Relaxed point defects in Sc6Co16Si7 (Fm-3m)

Each is one defect in a periodic cell, named by the atoms that it adds and removes. Nearby atoms may have rearranged, and its site needn't be the most stable one. Unless it was free, the lattice is the bulk crystal's, which may come from another functional.

One interstitial He atom (Co32HeSc12Si14), relaxed in r2SCAN with the lattice free:
59
Lattice="-5.6859 0 5.6859 5.6859 0 5.6859 0 11.3722 0" pbc="T T T"
Sc -0.001 0.001 2.513
Si -0.001 2.842 2.831
Si -0.001 8.532 2.83
Sc -0.001 5.687 3.225
Co -1.972 3.715 3.711
Co 1.97 3.714 3.711
Co -1.972 7.66 3.712
Co 1.97 7.66 3.712
Co -1.37 1.379 4.314
Co 1.367 1.38 4.314
Co -1.37 9.995 4.314
Co 1.367 9.995 4.314
Sc -3.171 0.001 5.683
Si -0.001 0.001 5.683
Sc 3.167 0.001 5.683
Si -2.853 2.842 5.683
Si 2.85 2.842 5.683
Sc -0.001 3.23 5.683
Sc -2.459 5.687 5.683
Sc 2.456 5.687 5.683
Sc -0.001 8.145 5.683
Si -2.853 8.532 5.683
Si 2.851 8.532 5.683
He -5.679 11.365 5.683
Co -1.37 1.379 7.051
Co 1.367 1.38 7.051
Co -4.312 4.322 7.057
Co 4.31 4.322 7.057
Co -4.312 7.053 7.057
Co 4.31 7.053 7.057
Co -1.37 9.995 7.051
Co 1.367 9.995 7.051
Co -3.714 1.972 7.655
Co 3.712 1.972 7.655
Co -1.972 3.715 7.654
Co 1.97 3.714 7.654
Co -1.972 7.66 7.653
Co 1.97 7.66 7.653
Co -3.714 9.402 7.656
Co 3.712 9.402 7.655
Sc -0.001 5.687 8.14
Si -2.844 0.001 8.525
Si 2.842 0.001 8.526
Si -0.001 2.842 8.534
Si -2.844 5.687 8.526
Si 2.842 5.687 8.525
Si -0.001 8.532 8.535
Sc -0.001 0.001 8.852
Co -1.974 1.972 9.396
Co 1.971 1.972 9.396
Co -1.974 9.402 9.396
Co 1.972 9.402 9.395
Co -1.376 4.322 9.994
Co 1.374 4.322 9.994
Co -1.376 7.053 9.994
Co 1.374 7.053 9.994
Sc -0.001 2.516 11.368
Si -0.001 5.687 11.368
Sc -0.001 8.86 11.368
